Computed properties of YInS2 (P63/mmc)

This crystal was modelled from ScInS2 (P63/mmc; itself a constructed crystal) by replacing Sc by Y.

HSE06: hybrid DFT (our DFT code), gave the structure
r2SCAN: meta-GGA DFT (our DFT code), relaxed for itself
MACE-MPA-0: machine-learned potential, relaxed for itself

Computing times, on virtual CPUs of a shared AMD EPYC server
Method | k-points | One run
HSE06 (our DFT code) | 8×8×2 | 90 s on 2 CPUs
HSE06 (VASP) | 4×4×1 | not given
r2SCAN (our DFT code) | 8×8×2 | 29 s on 1 CPU
mBEEF (VASP) | 8×8×2 | not given
mBJ (VASP) | 8×8×2 | not given
LC-ωPBE (our DFT code) | 4×4×1 | 42 s on 1 CPU
MACE-MPA-0 | n/a | under 1 s on 1 CPU
One run is the wall time to compute the 8-atom cell from scratch, at fixed geometry with those k-points, plus any analysis of its bands, orbitals and charges, which differs between methods. Semilocal runs correct the energies, forces and stresses of HSE06 (VASP) for a coarse k-mesh, and a single run's time leaves them out.

The formation energy's elemental references include the S8 molecule.

The crystal is hexagonal (P63/mmc). Its primitive cell in fractional coordinates:
a, b, c = 3.973, 3.973, 15.062 Å; α, β, γ = 90°, 90°, 120°
S 0.3333 0.6667 0.6
S 0.6667 0.3333 0.4
S 0.6667 0.3333 0.1
S 0.3333 0.6667 0.9
Y 0 0 0
Y 0 0 0.5
In 0.3333 0.6667 0.25
In 0.6667 0.3333 0.75

Y has 6 S at 2.74 Å; In has 6 S at 3.22 Å.

Property | Method and value
Band gap (eV) | HSE06 gives 1.49, r2SCAN gives 1.19
Formation energy (eV/atom) | HSE06 gives −1.579, r2SCAN gives −1.653, MACE-MPA-0 gives −1.417
Volume per atom (Å³) | HSE06 gives 25.74, r2SCAN gives 25.69, MACE-MPA-0 gives 26.18
Bulk modulus (GPa) | MACE-MPA-0 gives 33
Harmonic-mean electron mass (m_e) | r2SCAN gives 0.438
Harmonic-mean hole mass (m_e) | r2SCAN gives 0.32

In HSE06 the gap is indirect; the valence edge is mainly S p and In s. LC-ωPBE typically makes a semiconductor's gap 4.5 eV too wide. The hybrid LC-ωPBE in our DFT code disagrees on the band gap, giving 5.51 eV. PBEsol in our DFT code disagrees on the band gap, giving 0.80 eV.

At 0 K, PBEsol in our DFT code finds no imaginary vibration at the zone centre, though r2SCAN finds it unstable, with imaginary vibration at the zone centre (down to 31i cm⁻¹).